Relaxed structures: amorphous Si56Mg36Al8 oxide

A learned potential made each cell by melting and quenching, and DFT then relaxed it at 0 K.

A cell of the glass, with its volume free (Al4Mg14O62Si21), relaxed in r2SCAN+rVV10:
101
Lattice="10.7558 0 0 0 10.7558 0 0 0 10.7558" pbc="T T T"
O 6.144 8.137 0.031
Mg 7.253 6.375 0.334
O 3.674 10.359 0.308
O 9.625 3.294 0.52
O 4.109 3.436 0.45
Mg 0.375 2.094 0.651
Mg 10.669 9.415 0.669
O 1.075 6.332 0.885
O 6.781 4.078 1.007
Al 8.177 3.074 1.386
Si 10.112 6.403 1.372
O 7.688 1.44 1.635
Mg 2.795 0.092 1.983
O 8.424 6.129 2.015
O 1.704 1.718 2.074
O 10.294 7.949 2.064
O 1.367 9.584 2.104
Mg 2.05 5.686 2.577
O 10.582 5.42 2.708
O 4.12 5.889 2.839
Si 7.608 0.565 2.946
O 6.344 10.337 2.89
O 8.484 3.637 3.105
Si 0.722 8.528 3.116
O 4.458 8.568 3.102
O 9.021 10.493 3.143
Si 9.031 5.162 3.181
Si 1.535 2.62 3.429
O 2.448 3.96 3.376
O 3.921 0.202 3.742
O 10.75 2.867 3.731
Si 4.768 7.078 3.682
O 1.749 7.414 3.75
Si 5.157 9.842 3.841
Mg 4.374 4.216 3.926
O 6.388 7.015 3.888
O 7.584 1.482 4.322
Al 9.244 2.374 4.441
O 0.094 9.204 4.453
O 8.624 5.798 4.601
O 2.127 1.764 4.705
Si 9.584 10.207 4.673
O 4.756 2.488 4.773
Si 3.657 1.35 4.945
O 6.175 4.621 4.909
Si 7.043 5.96 4.929
O 4.177 7.007 5.216
O 9.99 0.899 5.311
Al 2.492 7.517 5.417
O 5.599 9.644 5.364
Mg 6.586 2.79 5.609
O 8.477 9.517 5.595
O 8.697 3.255 5.86
O 2.931 8.989 6.253
O 3.724 0.728 6.427
O 7.152 6.656 6.439
Mg 7.012 10.554 6.447
O 1.682 6.489 6.493
O 10.172 5.27 6.842
Mg 5.088 8.264 6.769
Mg 8.451 8.181 6.982
Si 2.815 10.337 7.122
Mg 10.602 1.263 7.181
O 6.674 1.591 7.249
Si 9.293 3.96 7.179
Si 0.387 6.417 7.406
O 10.309 7.805 7.446
O 1.306 10.744 7.409
O 5.475 5.275 7.845
O 6.836 9.143 7.813
Si 6.982 5.793 7.892
O 7.972 4.513 7.96
O 10.194 3.002 8.099
O 9.576 10.656 8.146
Mg 0.29 9.35 8.35
O 4.5 7.43 8.419
O 3.537 10.05 8.567
Si 6.573 1.675 8.867
O 3.367 4.543 8.949
O 7.56 6.88 8.941
Si 4.354 5.9 9.002
O 0.86 5.995 8.952
O 3.163 1.807 9.431
O 6.041 3.087 9.435
O 5.547 0.567 9.477
Al 7.142 8.6 9.469
O 7.983 1.349 9.599
Si 9.076 0.163 9.665
Si 3.955 0.419 9.704
Mg 10.468 4.385 9.899
Si 2.958 3.352 9.991
O 0.953 8.451 9.992
O 3.123 6.786 10.225
Si 1.513 6.931 10.168
O 8.57 9.438 10.168
O 5.412 5.541 10.305
Mg 4.29 8.433 10.262
O 1.436 3.473 10.447
O 10.371 0.435 10.636
O 9.536 6.119 10.65
Si 5.578 3.961 10.714

A cell of the glass, with its volume free (Al2Mg14O61Si22), relaxed in r2SCAN+rVV10:
99
Lattice="10.8182 0 0 0 10.8182 0 0 0 10.8182" pbc="T T T"
Mg 5.466 5.122 0.041
Si 9.794 3.631 0.187
O 4.616 0.557 0.282
Si 7.149 7.896 0.33
O 3.148 2.828 0.48
O 6.723 6.405 0.535
O 8.23 10.805 0.646
O 0.499 3.508 0.772
Si 5.012 9.923 0.823
Si 3.029 7.638 0.947
O 3.64 9.093 1.088
Mg 4.904 2.387 1.227
O 10.323 9.186 1.215
Si 0.08 7.622 1.313
O 3.957 6.369 1.41
O 8.987 4.153 1.525
O 7.887 8.446 1.699
Si 8.845 9.751 1.675
O 1.64 7.719 1.844
O 5.316 4.322 2.13
O 5.751 10.106 2.245
O 6.448 1.86 2.493
Mg 7.224 3.658 2.497
O 10.208 6.757 2.469
Si 4.323 5.449 2.726
Al 9.802 5.1 2.815
O 9.02 10.49 3.093
Si 5.906 0.543 3.248
O 2.908 5.001 3.33
O 0.331 4.457 3.74
O 4.443 0.941 3.787
O 2.425 2.536 3.783
O 8.282 5.125 3.796
O 5.117 6.386 3.803
Mg 1.314 8.173 4.056
O 3.19 8.208 4.118
Si 1.899 4.02 4.176
O 6.783 10.685 4.433
Si 8.301 10.064 4.47
Si 3.166 1.385 4.639
Mg 7.022 6.951 4.593
O 8.324 8.468 4.727
O 2.168 0.122 4.759
Si 4.353 7.468 4.863
O 0.119 9.438 5.011
O 10.683 1.424 5.104
O 8.079 2.859 5.098
Si 8.054 4.464 5.335
Si 0.681 0.088 5.407
O 5.667 8.173 5.415
O 1.886 4.243 5.745
Mg 0.225 5.134 5.731
O 0.981 6.947 5.652
O 6.721 5.268 5.764
O 8.732 10.755 5.89
Al 9.162 1.725 5.965
O 3.602 1.82 6.148
O 3.704 6.611 6.136
O 9.267 4.91 6.326
Mg 9.582 8.666 6.351
Mg 6.517 9.573 6.413
Si 2.244 7.114 6.646
O 5.602 0.236 6.969
O 0.871 0.03 7.09
O 2.4 8.669 7.098
Si 4.349 1.042 7.363
O 7.794 8.525 7.371
O 9.51 2.355 7.537
Mg 5.977 5.274 7.611
O 1.939 6.252 8.025
Si 1.948 9.934 7.99
O 6.771 3.522 8.096
Mg 8.67 4.08 8.119
O 9.956 7.503 8.103
O 3.23 0.119 8.199
O 7.619 6.018 8.404
Si 8.307 7.451 8.433
Mg 0.004 1.324 8.491
O 4.656 2.067 8.634
O 4.486 5.483 9.057
Si 6.175 2.509 9.181
Mg 0.144 6.039 9.15
O 9.57 10.78 9.247
Si 2.966 5.919 9.296
O 7.101 1.181 9.387
O 1.287 9.682 9.388
O 1.474 2.152 9.506
O 9.803 4.558 9.681
Mg 10.324 8.991 9.746
Mg 3.227 1.222 9.936
O 1.967 4.811 9.959
O 8.288 8.115 9.96
Si 8.502 0.806 10.093
O 2.844 7.264 10.198
O 9.215 2.202 10.555
O 5.974 3.248 10.607
Si 1.79 3.301 10.614
O 0.036 7.178 10.63
O 5.949 8.942 10.744

A cell of the glass, with its volume free (Al2Mg14O61Si22), relaxed in r2SCAN+rVV10:
99
Lattice="10.7577 0 0 0 10.7577 0 0 0 10.7577" pbc="T T T"
Mg 4.798 5.905 0.004
Si 1.211 6.525 0.05
Si 7.421 0.67 0.123
O 8.465 5.009 0.141
O 10.553 7.279 0.105
O 6.795 10.005 0.514
Al 9.077 3.011 0.607
O 8.843 1.219 0.723
O 6.29 1.721 0.684
Si 6.704 8.453 0.827
O 0.084 3.009 0.861
O 8.25 7.895 0.915
O 3.921 0.524 1.008
Mg 2.33 10.255 1.471
O 6.304 5.561 1.619
O 1.613 6.137 1.588
Si 7.902 5.134 1.674
O 0.746 0.625 1.833
Si 5.16 1.236 1.778
O 8.242 3.585 2.091
O 4.112 6.578 2.094
Si 0.637 2.201 2.214
O 2.082 2.921 2.419
O 6.239 8.121 2.365
Si 2.586 7.044 2.513
O 2.48 8.666 2.549
O 4.615 2.451 2.69
Si 5.632 6.64 2.695
O 5.98 0.296 2.825
O 8.657 5.964 2.808
Mg 8.887 7.936 2.936
O 10.362 2.37 3.431
O 8.357 9.826 3.525
Si 3.287 2.854 3.554
O 10.698 7.81 3.567
Mg 9.452 4.18 3.692
Mg 9.793 0.524 3.952
O 2.187 6.598 4.02
Si 6.974 10.569 3.99
O 5.926 6.289 4.195
Mg 1.572 8.97 4.322
O 3.599 4.151 4.366
Si 0.604 6.674 4.506
O 2.834 1.653 4.596
O 7.694 1.145 4.719
O 10.654 5.301 4.848
O 0.769 10.706 4.777
O 5.988 9.65 4.93
Mg 5.248 4.66 5.094
O 8.575 3.642 5.298
O 3.129 9.932 5.407
Si 2.105 0.532 5.5
Si 7.571 2.478 5.723
O 0.923 7.713 5.8
O 6.073 3.045 5.887
Mg 6.154 7.345 5.891
Si 4.736 9.902 6.04
O 4.954 5.884 6.532
O 8.003 7.387 6.454
Mg 9.952 4.46 6.556
O 4.869 0.546 6.696
O 4.991 8.572 6.904
O 1.796 0.998 7.03
O 8.193 1.913 7.124
Mg 4.727 2.316 7.118
O 2.295 6.049 7.215
Si 1.111 7.129 7.306
O 0.322 3.21 7.381
O 10.398 6.44 7.52
Si 3.83 5.67 7.642
Si 8.763 6.748 7.674
O 8.338 5.164 7.865
O 3.927 4.033 7.988
Si 0.908 1.939 8.084
O 1.34 8.396 8.28
Si 8.715 1.611 8.585
O 10.281 1.106 8.695
Mg 4.994 8.245 8.816
O 4.199 6.475 8.968
O 4.758 2.006 9.112
O 8.528 7.492 9.096
O 3.66 9.584 9.137
O 7.607 0.653 9.265
O 1.849 2.055 9.41
Al 7.758 4.519 9.354
O 8.649 2.976 9.543
Si 4.641 3.56 9.461
Si 2.233 8.959 9.53
O 6.053 4.391 9.587
Mg 3.423 0.722 9.767
O 1.203 5.282 9.861
O 9.538 9.657 10.256
Si 9.295 8.132 10.384
O 1.613 10.193 10.371
O 2.363 7.682 10.538
O 5.797 7.687 10.537
Mg 1.826 3.656 10.603
Mg 10.647 0.331 10.703
O 3.777 4.099 10.701

A cell of the glass, with its volume free (Al4Mg14O62Si21), relaxed in r2SCAN+rVV10:
101
Lattice="10.9189 0 0 0 10.9189 0 0 0 10.9189" pbc="T T T"
O 0.477 0.222 0.085
O 1.513 5.354 0.082
Si 7.059 2.523 0.266
O 5.923 8.815 0.268
Si 4.044 2.008 0.549
O 10.514 2.944 0.627
O 4.812 5.828 0.57
O 5.674 1.745 0.678
O 9.329 7.886 0.77
O 3.481 3.442 0.932
Si 8.912 6.231 0.945
O 3.186 0.767 1.124
O 7.365 6.015 1.163
Al 2.335 4.598 1.466
O 7.758 2.895 1.706
Si 0.329 10.855 1.68
Si 5.942 8.895 1.891
O 9.717 10.269 1.88
Si 4.638 6.168 2.117
Si 9.083 8.82 2.113
Si 0.01 2.847 2.17
O 9.703 5.766 2.257
O 7.502 8.886 2.41
O 5.222 10.218 2.449
O 0.362 1.313 2.54
O 3.055 5.875 2.466
O 5.038 7.691 2.483
O 1.35 9.867 2.467
O 1.231 3.8 2.608
Mg 3.262 10.385 2.564
Mg 6.08 0.91 3.058
O 5.07 2.561 3.08
O 5.417 5.274 3.234
Si 8.224 2.778 3.257
O 9.797 3.235 3.348
O 9.955 8.115 3.357
Si 9.89 6.422 3.736
O 7.92 1.304 3.791
Si 5.593 3.803 3.858
O 7.255 3.788 4.173
O 0.41 5.897 4.182
Mg 0.687 9.046 4.193
Mg 2.297 6.128 4.264
O 2.401 8.032 4.471
Mg 0.57 3.998 4.774
O 8.731 6.19 4.753
O 3.357 10.338 4.844
O 5.695 0.748 4.983
O 2.466 4.448 5.312
O 3.203 1.851 5.435
O 5.038 3.895 5.415
Si 3.355 8.778 5.529
Si 4.262 0.59 5.603
Mg 7.375 5.266 5.631
O 4.845 8.266 5.682
Mg 7.45 1.2 5.794
Si 3.545 3.427 5.91
O 0.509 10.008 5.95
O 0.448 2.464 6.129
Mg 1.333 0.798 6.42
O 0.328 7.223 6.48
O 8.768 2.388 6.562
O 10.344 4.638 6.602
O 6.926 6.954 6.836
Si 10.144 3.011 7.047
Al 5.941 8.379 7.031
O 2.637 8.782 6.989
O 6.746 9.958 7.1
O 4.365 0.195 7.176
Al 0.849 8.767 7.151
Si 10.572 6.071 7.331
O 3.615 3.206 7.51
O 7.638 4.657 7.541
O 6.538 1.604 7.592
Si 5.883 0.192 7.885
Si 7.646 6.175 8.077
O 9.241 6.712 8.078
O 1.851 1.146 8.321
Mg 7.686 2.895 8.444
O 5.068 8.368 8.586
Si 2.765 2.442 8.661
O 10.105 2.907 8.693
O 0.526 5.721 8.711
Mg 2.962 8.093 8.813
O 3.154 6.189 8.89
O 0.766 8.578 8.89
O 1.857 3.674 9.235
Si 2.005 5.309 9.435
O 6.952 6.494 9.452
O 5.709 10.746 9.45
O 3.715 1.845 9.834
Mg 10.373 7.414 9.781
Si 5.061 9.328 9.909
Mg 10.713 4.229 10.111
Mg 2.317 0.102 10.2
Mg 10.019 1.515 10.245
O 8.083 1.724 10.231
O 3.462 9.436 10.202
O 6.69 3.841 10.302
O 9.575 5.696 10.526
Al 6.348 5.527 10.746

A cell of the glass, with its volume free (Al2Mg14O61Si22), relaxed in r2SCAN+rVV10:
99
Lattice="10.6468 0 0 0 10.6468 0 0 0 10.6468" pbc="T T T"
O 6.888 0.289 0.066
O 6.358 4.468 0.121
Mg 0.506 8.777 0.271
O 9.217 9.325 0.374
Si 2.405 4.044 0.644
O 1.34 5.226 0.572
O 0.057 1.322 1.002
O 5.166 2.314 1.148
O 4.871 8.841 1.207
Si 3.426 9.653 1.267
O 6.583 6.813 1.354
O 2.045 8.854 1.44
Si 6.577 5.197 1.543
Mg 6.771 1.063 1.822
Si 8.817 9.537 1.915
O 7.964 4.679 2.137
Si 6.026 8.126 2.112
O 2.784 3.766 2.177
O 7.266 9.144 2.276
O 8.728 0.51 2.411
O 3.359 0.075 2.461
Si 10.13 1.459 2.461
O 5.323 4.786 2.48
O 9.965 8.716 2.7
Mg 4.217 1.746 2.826
O 9.865 3.042 2.759
Si 3.905 4.428 3.199
Si 9.13 4.437 3.244
O 10.062 5.732 3.316
Mg 1.717 9.793 3.302
O 5.37 7.764 3.529
O 0.444 0.685 3.63
O 5.946 1.08 3.584
O 3.479 5.856 3.815
Al 10.363 7.379 3.804
O 1.393 7.898 4.136
O 4.03 3.178 4.169
Si 4.602 6.781 4.548
O 8.377 4.094 4.646
O 9.365 1.714 5.065
Si 6.033 0.946 5.186
O 9.479 7.8 5.218
O 2.573 9.857 5.23
Si 0.218 1.111 5.272
O 5.695 5.856 5.289
Si 2.229 8.3 5.465
O 1.297 2.26 5.575
O 3.779 7.701 5.593
Si 8.464 2.898 5.748
O 6.31 10.101 5.782
O 7.034 2.077 5.872
Mg 3.181 2.785 5.895
O 4.623 1.313 5.999
O 1.423 5.239 6.123
Mg 4.284 9.953 6.287
O 0.128 10.627 6.397
Mg 0.522 3.643 6.743
Si 5.624 5.103 6.723
Si 9.136 7.539 6.728
O 4.335 4.145 6.781
O 7.508 7.3 6.833
O 1.496 7.837 6.832
O 9.272 3.36 7.055
O 6.859 4.236 7.24
Si 1.024 6.322 7.191
O 10.026 6.312 7.358
Mg 7.457 9.836 7.399
Mg 5.701 2.436 7.465
O 9.352 8.772 7.792
O 2.105 3.356 7.912
O 5.337 6.261 7.915
O 3.89 9.348 8.113
Al 10.406 10.459 8.112
O 6.355 0.738 8.324
Si 6.73 7.057 8.281
O 2.812 0.977 8.41
Mg 3.509 4.602 8.52
Mg 8.332 4.345 8.636
O 8.757 0.246 8.65
O 1.589 5.913 8.712
O 0.323 1.54 8.756
Si 1.812 2.141 8.898
O 6.643 8.569 8.884
Si 2.74 10.093 8.938
O 4.883 2.971 9.103
O 1.17 9.653 9.128
O 7.783 6.267 9.196
Si 7.561 1.034 9.425
O 10.126 4.41 9.608
Mg 5.441 9.971 9.581
O 8.078 2.53 9.737
Mg 8.738 7.948 9.718
Si 0.429 5.67 9.935
Mg 10.016 2.492 10.227
O 10.43 7.093 10.249
O 1.969 2.724 10.44
O 3.519 10.271 10.402
Si 5.127 3.41 10.599
O 3.805 4.534 10.608
